Relaxed structures: P-4m2 InGaAs2(100) [zincblende (110)] on Pbam PbZrO3(100)

4 cells of InGaAs2(100) on 1 of PbZrO3(100), with [010] along [001]; the film is strained by −0.4% and −0.8% in the plane and +0.5% along its normal. The learned potential PET-MAD placed the film on the substrate, for up to three pairs of terminations. DFT then relaxed up to 6 Å on each side of the interface, with the rest of the substrate held and the rest of the film rigid, and the same atoms of each slab alone.

The interface (48 As, 24 Ga, 24 In, 84 O, 28 Pb and 28 Zr atoms), relaxed in r2SCAN+rVV10:
236
Lattice="8.193 0 0 0 11.8044 0 0 0 60.48" pbc="T T F"
O 0.007 1.377 7.161
O 4.104 1.502 7.216
Zr 2.041 1.475 7.754
Zr 6.163 1.473 7.754
Pb 8.182 10.057 7.839
Pb 4.089 4.586 8.028
O 2.058 3.02 8.866
O 6.141 3.011 8.874
O 6.246 11.742 8.951
O 1.964 11.758 8.966
O 1.409 8.964 9.14
O 6.775 8.955 9.141
O 2.587 5.87 9.157
O 5.597 5.867 9.158
Pb 8.192 7.52 10.24
Pb 4.096 7.162 10.305
O 4.095 3.99 10.504
Zr 1.996 4.463 10.542
Zr 6.194 4.461 10.541
O 8.192 4.584 10.499
Zr 2.071 10.354 10.514
Zr 6.12 10.352 10.516
O 4.096 9.983 10.635
Pb 8.191 1.55 10.783
Pb 4.093 1.709 10.852
O 0 10.818 10.926
O 1.896 2.721 11.771
O 6.296 2.724 11.776
O 2.292 5.879 12.027
O 5.897 5.881 12.025
O 1.703 8.872 12.043
O 6.491 8.872 12.042
O 2.407 11.7 12.088
O 5.786 11.702 12.084
O 0 1.11 13.163
Pb 0 10.284 13.218
Pb 4.096 10.354 13.175
O 4.096 1.858 13.305
Zr 2.051 7.371 13.407
Zr 6.142 7.371 13.407
Zr 2.051 1.469 13.507
Zr 6.142 1.469 13.507
O 4.096 7.76 13.608
Pb 0 4.382 13.696
Pb 4.096 4.452 13.738
O 0 7.013 13.751
O 1.786 3.086 14.745
O 6.407 3.086 14.745
O 2.232 0 14.927
O 5.961 0 14.927
O 2.439 5.902 14.927
O 5.754 5.902 14.927
O 1.786 8.718 15.109
O 6.407 8.718 15.109
O 0 4.792 16.103
Pb 4.096 7.352 16.116
O 4.096 4.045 16.245
Pb 0 7.422 16.158
Zr 2.051 10.335 16.347
Zr 6.142 10.335 16.347
Zr 2.051 4.433 16.447
Zr 6.142 4.433 16.447
O 4.096 9.947 16.549
Pb 0 1.52 16.636
Pb 4.096 1.45 16.679
O 0 10.694 16.691
O 1.786 2.816 17.686
O 6.407 2.816 17.686
O 2.439 0 17.867
O 5.754 0 17.867
O 2.232 5.902 17.867
O 5.961 5.902 17.867
O 1.786 8.989 18.049
O 6.407 8.989 18.049
O 0 1.11 19.043
Pb 0 10.284 19.099
Pb 4.096 10.354 19.056
O 4.096 1.858 19.186
Zr 2.051 7.371 19.287
Zr 6.142 7.371 19.287
Zr 2.051 1.469 19.387
Zr 6.142 1.469 19.387
O 4.096 7.76 19.489
Pb 0 4.382 19.576
Pb 4.096 4.452 19.619
O 0 7.013 19.631
O 1.786 3.086 20.626
O 6.407 3.086 20.626
O 2.232 0 20.807
O 5.961 0 20.807
O 2.439 5.902 20.807
O 5.754 5.902 20.807
O 1.786 8.718 20.989
O 6.407 8.718 20.989
O 0 4.792 21.983
Pb 0 7.422 22.039
Pb 4.096 7.352 21.996
O 4.096 4.045 22.126
Zr 2.051 10.335 22.228
Zr 6.142 10.335 22.228
Zr 2.051 4.433 22.328
Zr 6.142 4.433 22.328
O 4.096 9.947 22.429
Pb 4.096 1.345 22.54
Pb 0 1.402 22.596
O 0 10.63 22.581
O 2.357 0.152 23.626
O 5.836 0.152 23.626
O 2.256 5.946 23.685
O 5.938 5.946 23.684
O 1.65 2.98 23.776
O 6.543 2.98 23.776
O 1.904 9.108 23.987
O 6.29 9.108 23.987
O 0 0.962 24.869
Pb 4.097 10.079 24.873
Pb 0 10.214 24.958
O 4.097 7.793 25.136
O 4.097 1.782 25.155
Pb 0 4.224 25.219
Zr 2.01 7.327 25.187
Zr 6.185 7.328 25.187
Zr 2.056 1.436 25.301
Zr 6.137 1.436 25.301
O 0.001 7.288 25.267
Pb 4.097 4.616 25.399
O 2.61 5.908 26.533
O 5.584 5.908 26.533
O 1.416 2.852 26.637
O 6.777 2.852 26.637
O 2.071 11.662 26.657
O 6.123 11.662 26.658
O 2.128 8.756 26.908
O 6.067 8.756 26.908
Pb 4.098 7.195 27.722
Zr 2.038 10.305 27.986
Zr 6.158 10.305 27.986
Pb 0 2.853 28.286
O 0.002 10.23 28.722
O 4.098 10.213 28.73
As 2.02 0.712 30.088
As 6.178 0.712 30.088
As 2.023 6.317 30.072
As 6.174 6.315 30.074
Ga 4.098 11.172 30.401
Ga 0.002 11.118 30.451
Ga 0.003 5.217 30.878
Ga 4.098 5.265 30.874
In 2.059 7.881 32.24
In 6.139 7.88 32.241
As 0.003 9.498 32.337
As 4.099 9.535 32.308
In 2.049 1.932 32.377
In 6.148 1.931 32.377
As 4.099 3.53 32.541
As 0.002 3.522 32.577
As 2.057 6.355 34.418
As 6.141 6.355 34.418
Ga 4.099 10.786 34.448
As 2.053 0.36 34.463
As 6.146 0.359 34.464
Ga 0.003 4.987 34.542
Ga 4.099 4.971 34.532
Ga 0.003 10.788 34.451
In 2.05 1.971 36.542
In 6.146 1.971 36.542
As 0.003 3.573 36.543
As 4.099 3.573 36.543
In 2.05 7.873 36.542
In 6.146 7.873 36.542
As 0.003 9.476 36.543
As 4.099 9.476 36.543
As 2.052 0.393 38.616
As 6.148 0.393 38.616
Ga 0.003 4.924 38.617
Ga 4.099 4.924 38.617
As 2.052 6.295 38.616
As 6.148 6.295 38.616
Ga 0.003 10.826 38.617
Ga 4.099 10.826 38.617
In 2.05 1.971 40.691
In 6.146 1.971 40.691
As 0.003 3.573 40.692
As 4.099 3.573 40.692
In 2.05 7.873 40.691
In 6.146 7.873 40.691
As 0.003 9.476 40.692
As 4.099 9.476 40.692
As 2.052 0.393 42.765
As 6.148 0.393 42.765
Ga 0.003 4.924 42.766
Ga 4.099 4.924 42.766
As 2.052 6.295 42.765
As 6.148 6.295 42.765
Ga 0.003 10.826 42.766
Ga 4.099 10.826 42.766
In 2.05 1.971 44.839
In 6.146 1.971 44.839
As 0.003 3.573 44.84
As 4.099 3.573 44.84
In 2.05 7.873 44.839
In 6.146 7.873 44.839
As 0.003 9.476 44.84
As 4.099 9.476 44.84
As 2.052 0.393 46.913
As 6.148 0.393 46.913
Ga 0.003 4.924 46.915
Ga 4.099 4.924 46.915
As 2.052 6.295 46.913
As 6.148 6.295 46.913
Ga 0.003 10.826 46.915
Ga 4.099 10.826 46.915
In 2.052 1.986 48.969
In 6.148 1.986 48.969
As 0.004 3.604 49
As 4.101 3.604 49
In 2.052 7.888 48.969
In 6.148 7.888 48.969
As 0.004 9.507 49
As 4.101 9.507 49
As 2.057 0.392 51.066
As 6.153 0.392 51.066
Ga 0.009 4.918 51.125
Ga 4.106 4.918 51.125
As 2.057 6.294 51.066
As 6.153 6.294 51.066
Ga 0.009 10.82 51.125
Ga 4.106 10.82 51.125
In 2.049 2.396 52.693
In 6.146 2.396 52.693
In 2.049 8.299 52.693
In 6.146 8.299 52.693
As 0.003 3.814 53.336
As 4.099 3.814 53.336
As 0.003 9.716 53.336
As 4.099 9.716 53.336

The strained slab of P-4m2 InGaAs2(100) [zincblende (110)] alone (48 As, 24 Ga and 24 In atoms), relaxed in r2SCAN+rVV10:
96
Lattice="8.193 0 0 0 11.8044 0 0 0 38.4" pbc="T T F"
As 2.049 0.473 7.535
As 6.145 0.473 7.535
As 2.049 6.375 7.535
As 6.145 6.375 7.535
Ga 0 5.286 8.329
Ga 4.097 5.286 8.329
Ga 0 11.188 8.329
Ga 4.097 11.188 8.329
In 2.05 1.899 9.778
In 6.147 1.899 9.778
In 2.05 7.801 9.778
In 6.147 7.801 9.778
As 0.002 3.51 9.989
As 4.098 3.51 9.989
As 0.002 9.412 9.989
As 4.098 9.412 9.989
As 2.049 0.379 11.954
As 6.146 0.379 11.954
Ga 0.001 4.902 12.037
Ga 4.097 4.902 12.037
As 2.049 6.281 11.954
As 6.146 6.281 11.954
Ga 0.001 10.804 12.037
Ga 4.097 10.804 12.037
In 2.047 1.931 14.071
In 6.143 1.931 14.071
As -0.001 3.533 14.073
As 4.096 3.533 14.073
In 2.047 7.833 14.071
In 6.143 7.833 14.071
As -0.001 9.435 14.073
As 4.096 9.435 14.073
As 2.049 0.352 16.146
As 6.145 0.352 16.146
Ga 0 4.884 16.147
Ga 4.096 4.884 16.147
As 2.049 6.255 16.146
As 6.145 6.255 16.146
Ga 0 10.786 16.147
Ga 4.096 10.786 16.147
In 2.047 1.931 18.22
In 6.143 1.931 18.22
As -0.001 3.533 18.221
As 4.096 3.533 18.221
In 2.047 7.833 18.22
In 6.143 7.833 18.22
As -0.001 9.435 18.221
As 4.096 9.435 18.221
As 2.049 0.352 20.294
As 6.145 0.352 20.294
Ga 0 4.884 20.295
Ga 4.096 4.884 20.295
As 2.049 6.255 20.294
As 6.145 6.255 20.294
Ga 0 10.786 20.295
Ga 4.096 10.786 20.295
In 2.047 1.931 22.369
In 6.143 1.931 22.369
As -0.001 3.533 22.37
As 4.096 3.533 22.37
In 2.047 7.833 22.369
In 6.143 7.833 22.369
As -0.001 9.435 22.37
As 4.096 9.435 22.37
As 2.049 0.352 24.443
As 6.145 0.352 24.443
Ga 0 4.884 24.444
Ga 4.096 4.884 24.444
As 2.049 6.255 24.443
As 6.145 6.255 24.443
Ga 0 10.786 24.444
Ga 4.096 10.786 24.444
In 2.049 1.945 26.498
In 6.145 1.945 26.498
As 0.001 3.564 26.529
As 4.098 3.564 26.529
In 2.049 7.847 26.498
In 6.145 7.847 26.498
As 0.001 9.466 26.529
As 4.098 9.466 26.529
As 2.054 0.351 28.595
As 6.15 0.351 28.595
As 2.054 6.253 28.595
As 6.15 6.253 28.595
Ga 0.006 4.877 28.654
Ga 4.102 4.877 28.654
Ga 0.006 10.779 28.654
Ga 4.102 10.779 28.654
In 2.046 2.356 30.222
In 6.143 2.356 30.222
In 2.046 8.258 30.222
In 6.143 8.258 30.222
As 0 3.773 30.865
As 4.096 3.773 30.865
As 0 9.676 30.865
As 4.096 9.676 30.865

The interface (48 As, 24 Ga, 24 In, 84 O, 28 Pb and 28 Zr atoms), relaxed in r2SCAN+rVV10:
236
Lattice="8.193 0 0 0 11.8044 0 0 0 60.48" pbc="T T F"
O 0.011 1.425 7.15
O 4.096 1.377 7.213
Zr 2.069 1.296 7.765
Zr 6.126 1.264 7.753
Pb 8.155 4.048 7.908
Pb 4.178 4.566 7.968
Pb 8.129 7.485 8.614
O 6.296 2.93 8.732
O 1.898 2.95 8.777
O 5.842 5.673 8.93
O 2.515 5.718 8.951
O 2.061 11.709 9.041
O 6.102 11.785 9.128
O 6.601 8.797 9.234
O 1.728 8.575 9.459
O 0.02 4.567 10.128
Pb 3.655 7.378 10.101
O 4.118 3.993 10.348
Zr 6.157 10.19 10.514
Zr 1.995 10.26 10.534
Zr 2.071 4.438 10.574
Zr 6.132 4.52 10.601
O 4.073 9.98 10.688
Pb 8.167 1.464 10.849
Pb 4.146 1.39 10.89
O 8.188 10.736 10.96
O 6.383 2.796 11.794
O 1.809 2.853 11.846
O 2.296 5.982 11.888
O 2.432 0.032 12.004
O 5.747 0.02 12.02
O 5.976 5.851 12.06
O 1.865 9.049 12.296
O 6.354 9.026 12.262
O 0 1.11 13.187
Pb 0 10.284 13.243
Pb 4.096 10.354 13.2
O 4.096 1.858 13.33
Zr 2.051 7.371 13.431
Zr 6.142 7.371 13.431
Zr 2.051 1.469 13.531
Zr 6.142 1.469 13.531
O 4.096 7.76 13.633
Pb 0 4.382 13.72
Pb 4.096 4.452 13.763
O 0 7.013 13.776
O 1.786 3.086 14.77
O 6.407 3.086 14.77
O 2.232 0 14.951
O 5.961 0 14.951
O 2.439 5.902 14.951
O 5.754 5.902 14.951
O 1.786 8.718 15.133
O 6.407 8.718 15.133
O 0 4.792 16.127
Pb 4.096 7.352 16.14
Pb 0 7.422 16.183
O 4.096 4.045 16.27
Zr 2.051 10.335 16.372
Zr 6.142 10.335 16.372
Zr 2.051 4.433 16.471
Zr 6.142 4.433 16.471
O 4.096 9.947 16.573
Pb 0 1.52 16.66
Pb 4.096 1.45 16.703
O 0 10.694 16.716
O 1.786 2.816 17.71
O 6.407 2.816 17.71
O 2.439 0 17.892
O 5.754 0 17.892
O 2.232 5.902 17.892
O 5.961 5.902 17.892
O 1.786 8.989 18.073
O 6.407 8.989 18.073
O 0 1.11 19.068
Pb 0 10.284 19.123
Pb 4.096 10.354 19.08
O 4.096 1.858 19.21
Zr 2.051 7.371 19.312
Zr 6.142 7.371 19.312
Zr 2.051 1.469 19.412
Zr 6.142 1.469 19.412
O 4.096 7.76 19.513
Pb 0 4.382 19.601
Pb 4.096 4.452 19.643
O 0 7.013 19.656
O 1.786 3.086 20.65
O 6.407 3.086 20.65
O 2.232 0 20.832
O 5.961 0 20.832
O 2.439 5.902 20.832
O 5.754 5.902 20.832
O 1.786 8.718 21.014
O 6.407 8.718 21.014
O 0 4.792 22.008
Pb 4.096 7.352 22.021
Pb 0 7.422 22.063
O 4.096 4.045 22.151
Zr 2.051 10.335 22.252
Zr 6.142 10.335 22.252
Zr 2.051 4.433 22.352
Zr 6.142 4.433 22.352
O 4.096 9.947 22.454
Pb 4.044 1.427 22.641
Pb 8.162 1.511 22.595
O 0.002 10.613 22.611
O 1.805 2.786 23.547
O 5.76 0.026 23.737
O 6.496 2.914 23.705
O 6.01 5.987 23.688
O 2.419 11.796 23.769
O 2.279 5.831 23.878
O 1.894 9.002 23.962
O 6.324 9.071 24.012
O 8.179 1.05 24.91
Pb 4.114 10.325 24.883
Pb 8.188 10.239 24.979
O 4.061 1.792 25.111
Zr 6.116 7.345 25.124
Zr 2.035 7.374 25.213
Zr 1.986 1.435 25.338
Zr 6.108 1.494 25.382
O 4.127 7.764 25.414
O 0.005 7.394 25.492
Pb 7.943 4.221 25.598
Pb 3.546 4.349 25.673
O 1.743 3.161 26.315
O 6.564 2.921 26.611
O 6.062 11.707 26.743
O 2.399 6.05 26.779
O 6.039 6.134 26.816
O 2.12 11.796 26.809
O 2.049 8.912 26.945
O 6.401 8.878 27.044
Pb 7.846 7.045 27.834
Pb 4.076 7.187 27.771
Zr 2.091 10.404 28.113
Zr 6.217 10.438 28.14
O 4.156 10.327 28.84
O 0.061 10.424 28.895
As 6.215 1.926 29.94
As 2.128 1.934 29.955
As 2.086 8.043 30.218
As 6.228 8.076 30.286
Ga 0.079 9.431 30.595
Ga 4.133 9.383 30.563
Ga 0.071 3.042 30.708
Ga 4.175 3.044 30.732
In 2.13 0.68 32.321
In 6.211 0.683 32.313
In 2.115 6.507 32.318
In 6.229 6.483 32.345
As 0.081 4.847 32.382
As 4.166 4.864 32.385
As 0.074 10.906 32.519
As 4.171 10.877 32.487
As 2.12 8.064 34.445
As 6.218 8.067 34.449
As 2.124 2.199 34.462
As 6.213 2.197 34.459
Ga 0.072 3.555 34.505
Ga 4.168 3.564 34.505
Ga 0.074 9.453 34.501
Ga 4.167 9.454 34.495
In 2.12 0.613 36.551
In 6.216 0.613 36.551
As 0.072 4.913 36.553
As 4.169 4.913 36.553
In 2.12 6.515 36.551
In 6.216 6.515 36.551
As 0.072 10.815 36.553
As 4.169 10.815 36.553
As 2.122 2.191 38.625
As 6.218 2.191 38.625
Ga 0.073 3.562 38.627
Ga 4.17 3.562 38.627
As 2.122 8.093 38.625
As 6.218 8.093 38.625
Ga 0.073 9.465 38.627
Ga 4.17 9.465 38.627
In 2.12 0.613 40.7
In 6.216 0.613 40.7
As 0.072 4.913 40.701
As 4.169 4.913 40.701
In 2.12 6.515 40.7
In 6.216 6.515 40.7
As 0.072 10.815 40.701
As 4.169 10.815 40.701
As 2.122 2.191 42.774
As 6.218 2.191 42.774
Ga 0.073 3.562 42.775
Ga 4.17 3.562 42.775
As 2.122 8.093 42.774
As 6.218 8.093 42.774
Ga 0.073 9.465 42.775
Ga 4.17 9.465 42.775
In 2.12 0.613 44.848
In 6.216 0.613 44.848
As 0.072 4.913 44.85
As 4.169 4.913 44.85
In 2.12 6.515 44.848
In 6.216 6.515 44.848
As 0.072 10.815 44.85
As 4.169 10.815 44.85
As 2.122 2.191 46.923
As 6.218 2.191 46.923
Ga 0.073 3.562 46.924
Ga 4.17 3.562 46.924
As 2.122 8.093 46.923
As 6.218 8.093 46.923
Ga 0.073 9.465 46.924
Ga 4.17 9.465 46.924
In 2.122 0.599 48.978
In 6.218 0.599 48.978
As 0.074 4.882 49.009
As 4.171 4.882 49.009
In 2.122 6.501 48.978
In 6.218 6.501 48.978
As 0.074 10.784 49.009
As 4.171 10.784 49.009
As 2.127 2.193 51.075
As 6.223 2.193 51.075
Ga 0.079 3.569 51.134
Ga 4.176 3.569 51.134
As 2.127 8.095 51.075
As 6.223 8.095 51.075
Ga 0.079 9.471 51.134
Ga 4.176 9.471 51.134
In 2.119 0.188 52.702
In 6.216 0.188 52.702
In 2.119 6.09 52.702
In 6.216 6.09 52.702
As 0.073 4.672 53.345
As 4.169 4.672 53.345
As 0.073 10.575 53.345
As 4.169 10.575 53.345

The interface (48 As, 24 Ga, 24 In, 84 O, 28 Pb and 28 Zr atoms), relaxed in r2SCAN+rVV10:
236
Lattice="8.193 0 0 0 11.8044 0 0 0 60.48" pbc="T T F"
O 0.011 1.425 7.041
O 4.096 1.377 7.104
Zr 6.126 1.264 7.644
Zr 2.069 1.296 7.656
Pb 8.155 4.048 7.799
Pb 4.178 4.566 7.859
Pb 8.129 7.485 8.505
O 6.296 2.93 8.622
O 1.898 2.95 8.668
O 2.515 5.718 8.842
O 5.842 5.673 8.821
O 2.061 11.709 8.932
O 6.102 11.785 9.019
O 6.601 8.797 9.125
O 1.728 8.575 9.35
O 0.02 4.567 10.019
Pb 3.655 7.378 9.992
O 4.118 3.993 10.239
Zr 6.157 10.19 10.405
Zr 1.995 10.26 10.425
Zr 2.071 4.438 10.465
Zr 6.132 4.52 10.492
O 4.073 9.98 10.579
Pb 8.167 1.464 10.74
Pb 4.146 1.39 10.781
O 8.188 10.736 10.851
O 6.383 2.796 11.685
O 1.809 2.853 11.737
O 2.296 5.982 11.779
O 2.432 0.032 11.895
O 5.747 0.02 11.911
O 5.976 5.851 11.951
O 1.865 9.049 12.187
O 6.354 9.026 12.153
O 0 1.11 13.078
Pb 0 10.284 13.134
Pb 4.096 10.354 13.091
O 4.096 1.858 13.221
Zr 2.051 7.371 13.322
Zr 6.142 7.371 13.322
Zr 2.051 1.469 13.422
Zr 6.142 1.469 13.422
O 4.096 7.76 13.524
Pb 0 4.382 13.611
Pb 4.096 4.452 13.654
O 0 7.013 13.667
O 1.786 3.086 14.661
O 6.407 3.086 14.661
O 2.232 0 14.842
O 5.961 0 14.842
O 2.439 5.902 14.842
O 5.754 5.902 14.842
O 1.786 8.718 15.024
O 6.407 8.718 15.024
O 0 4.792 16.018
Pb 4.096 7.352 16.031
Pb 0 7.422 16.074
O 4.096 4.045 16.161
Zr 2.051 10.335 16.263
Zr 6.142 10.335 16.263
Zr 2.051 4.433 16.362
Zr 6.142 4.433 16.362
O 4.096 9.947 16.464
Pb 0 1.52 16.551
Pb 4.096 1.45 16.594
O 0 10.694 16.607
O 1.786 2.816 17.601
O 6.407 2.816 17.601
O 2.439 0 17.783
O 5.754 0 17.783
O 2.232 5.902 17.783
O 5.961 5.902 17.783
O 1.786 8.989 17.964
O 6.407 8.989 17.964
O 0 1.11 18.959
Pb 0 10.284 19.014
Pb 4.096 10.354 18.971
O 4.096 1.858 19.101
Zr 2.051 7.371 19.203
Zr 6.142 7.371 19.203
Zr 2.051 1.469 19.303
Zr 6.142 1.469 19.303
O 4.096 7.76 19.404
Pb 0 4.382 19.491
Pb 4.096 4.452 19.534
O 0 7.013 19.547
O 1.786 3.086 20.541
O 6.407 3.086 20.541
O 2.232 0 20.723
O 5.961 0 20.723
O 2.439 5.902 20.723
O 5.754 5.902 20.723
O 1.786 8.718 20.905
O 6.407 8.718 20.905
O 0 4.792 21.899
Pb 4.096 7.352 21.912
O 4.096 4.045 22.041
Pb 0 7.422 21.954
Zr 2.051 10.335 22.143
Zr 6.142 10.335 22.143
Zr 2.051 4.433 22.243
Zr 6.142 4.433 22.243
O 4.096 9.947 22.345
Pb 4.047 1.417 22.515
Pb 8.163 1.511 22.481
O 0.003 10.608 22.509
O 1.795 2.793 23.442
O 2.422 0.004 23.645
O 5.76 0.038 23.614
O 6.509 2.927 23.608
O 6.008 5.992 23.572
O 2.277 5.836 23.77
O 1.904 9.019 23.871
O 6.315 9.085 23.92
O 8.181 1.046 24.794
Pb 4.114 10.328 24.773
Pb 8.187 10.253 24.874
O 4.064 1.8 24.996
Zr 6.112 7.342 25.01
Zr 2.039 7.377 25.106
Zr 1.989 1.448 25.213
Zr 6.108 1.503 25.26
O 4.127 7.769 25.3
O 0.003 7.407 25.375
Pb 7.936 4.223 25.503
Pb 3.544 4.362 25.562
O 1.746 3.162 26.215
O 6.577 2.903 26.521
O 6.062 11.694 26.594
O 2.41 6.054 26.669
O 6.05 6.131 26.696
O 2.125 11.785 26.663
O 2.041 8.871 26.886
O 6.37 8.848 27.004
Pb 7.866 7.092 27.697
Pb 4.092 7.218 27.66
Zr 2.086 10.424 27.989
Zr 6.201 10.47 28.027
O 4.147 10.283 28.662
O 0.056 10.383 28.709
As 2.121 1.526 30.122
As 6.2 1.517 30.116
As 2.081 7.704 30.263
As 6.201 7.751 30.328
In 0.062 2.981 30.635
In 0.07 9.306 30.634
In 4.118 9.274 30.626
In 4.164 2.995 30.675
As 0.069 5.02 32.289
As 4.16 5.045 32.298
Ga 2.103 6.462 32.348
Ga 2.116 0.591 32.43
Ga 6.205 0.581 32.422
Ga 6.223 6.441 32.369
As 0.068 11.039 32.527
As 4.156 11.024 32.511
As 2.113 1.918 34.514
As 6.204 1.912 34.507
In 0.061 3.519 34.47
In 4.16 3.526 34.469
As 2.111 7.734 34.485
As 6.21 7.737 34.489
In 0.066 9.355 34.518
In 4.159 9.355 34.514
Ga 2.112 0.536 36.572
Ga 6.208 0.536 36.572
As 0.064 5.067 36.57
As 4.161 5.067 36.57
Ga 2.112 6.438 36.572
Ga 6.208 6.438 36.572
As 0.064 10.969 36.57
As 4.161 10.969 36.57
As 2.111 1.887 38.646
As 6.208 1.887 38.646
In 0.062 3.489 38.645
In 4.159 3.489 38.645
As 2.111 7.789 38.646
As 6.208 7.789 38.646
In 0.062 9.391 38.645
In 4.159 9.391 38.645
Ga 2.112 0.536 40.72
Ga 6.208 0.536 40.72
As 0.064 5.067 40.719
As 4.161 5.067 40.719
Ga 2.112 6.438 40.72
Ga 6.208 6.438 40.72
As 0.064 10.969 40.719
As 4.161 10.969 40.719
As 2.111 1.887 42.795
As 6.208 1.887 42.795
In 0.062 3.489 42.793
In 4.159 3.489 42.793
As 2.111 7.789 42.795
As 6.208 7.789 42.795
In 0.062 9.391 42.793
In 4.159 9.391 42.793
Ga 2.112 0.536 44.869
Ga 6.208 0.536 44.869
As 0.064 5.067 44.868
As 4.161 5.067 44.868
Ga 2.112 6.438 44.869
Ga 6.208 6.438 44.869
As 0.064 10.969 44.868
As 4.161 10.969 44.868
As 2.111 1.887 46.943
As 6.208 1.887 46.943
In 0.062 3.489 46.942
In 4.159 3.489 46.942
As 2.111 7.789 46.943
As 6.208 7.789 46.943
In 0.062 9.391 46.942
In 4.159 9.391 46.942
Ga 2.115 0.517 48.983
Ga 6.212 0.517 48.983
Ga 2.115 6.419 48.983
Ga 6.212 6.419 48.983
As 0.068 5.037 49.053
As 4.164 5.037 49.053
As 0.068 10.939 49.053
As 4.164 10.939 49.053
As 2.117 1.904 51.029
As 6.213 1.904 51.029
As 2.117 7.806 51.029
As 6.213 7.806 51.029
In 0.07 3.521 51.235
In 4.167 3.521 51.235
In 0.07 9.423 51.235
In 4.167 9.423 51.235
Ga 2.11 0.143 52.699
Ga 6.207 0.143 52.699
Ga 2.11 6.045 52.699
Ga 6.207 6.045 52.699
As 0.064 4.948 53.48
As 4.16 4.948 53.48
As 0.064 10.85 53.48
As 4.16 10.85 53.48

The strained slab of P-4m2 InGaAs2(100) [zincblende (110)] alone (48 As, 24 Ga and 24 In atoms), relaxed in r2SCAN+rVV10:
96
Lattice="8.193 0 0 0 11.8044 0 0 0 38.4" pbc="T T F"
As 2.103 1.646 7.537
As 6.199 1.644 7.536
As 2.101 7.547 7.537
As 6.197 7.548 7.537
In 0.054 3.062 8.178
In 4.152 3.061 8.178
In 0.053 8.964 8.179
In 4.149 8.964 8.178
Ga 2.108 0.544 9.748
Ga 6.204 0.544 9.748
Ga 2.108 6.446 9.747
Ga 6.204 6.446 9.748
As 0.059 5.069 9.8
As 4.155 5.067 9.8
As 0.058 10.972 9.801
As 4.155 10.971 9.8
As 2.107 1.856 11.873
As 6.204 1.856 11.874
In 0.06 3.476 11.897
In 4.156 3.475 11.897
As 2.107 7.758 11.873
As 6.203 7.758 11.874
In 0.059 9.378 11.897
In 4.156 9.378 11.897
Ga 2.107 0.532 13.956
Ga 6.203 0.532 13.956
As 0.059 5.064 13.955
As 4.155 5.064 13.955
Ga 2.107 6.435 13.956
Ga 6.203 6.435 13.956
As 0.059 10.966 13.955
As 4.155 10.966 13.955
As 2.106 1.883 16.03
As 6.203 1.883 16.03
In 0.057 3.486 16.029
In 4.154 3.486 16.029
As 2.106 7.786 16.03
As 6.203 7.786 16.03
In 0.057 9.388 16.029
In 4.154 9.388 16.029
Ga 2.107 0.532 18.105
Ga 6.203 0.532 18.105
As 0.059 5.064 18.103
As 4.155 5.064 18.103
Ga 2.107 6.435 18.105
Ga 6.203 6.435 18.105
As 0.059 10.966 18.103
As 4.155 10.966 18.103
As 2.106 1.883 20.179
As 6.203 1.883 20.179
In 0.057 3.486 20.178
In 4.154 3.486 20.178
As 2.106 7.786 20.179
As 6.203 7.786 20.179
In 0.057 9.388 20.178
In 4.154 9.388 20.178
Ga 2.107 0.532 22.253
Ga 6.203 0.532 22.253
As 0.059 5.064 22.252
As 4.155 5.064 22.252
Ga 2.107 6.435 22.253
Ga 6.203 6.435 22.253
As 0.059 10.966 22.252
As 4.155 10.966 22.252
As 2.106 1.883 24.328
As 6.203 1.883 24.328
In 0.057 3.486 24.326
In 4.154 3.486 24.326
As 2.106 7.786 24.328
As 6.203 7.786 24.328
In 0.057 9.388 24.326
In 4.154 9.388 24.326
Ga 2.11 0.513 26.367
Ga 6.207 0.513 26.367
As 0.062 5.034 26.437
As 4.159 5.034 26.437
Ga 2.11 6.416 26.367
Ga 6.207 6.416 26.367
As 0.062 10.936 26.437
As 4.159 10.936 26.437
As 2.112 1.9 28.413
As 6.208 1.9 28.413
As 2.112 7.803 28.413
As 6.208 7.803 28.413
In 0.065 3.517 28.62
In 4.161 3.517 28.62
In 0.065 9.419 28.62
In 4.161 9.419 28.62
Ga 2.105 0.14 30.083
Ga 6.201 0.14 30.083
Ga 2.105 6.042 30.083
Ga 6.201 6.042 30.083
As 0.059 4.945 30.864
As 4.155 4.945 30.864
As 0.059 10.847 30.864
As 4.155 10.847 30.864
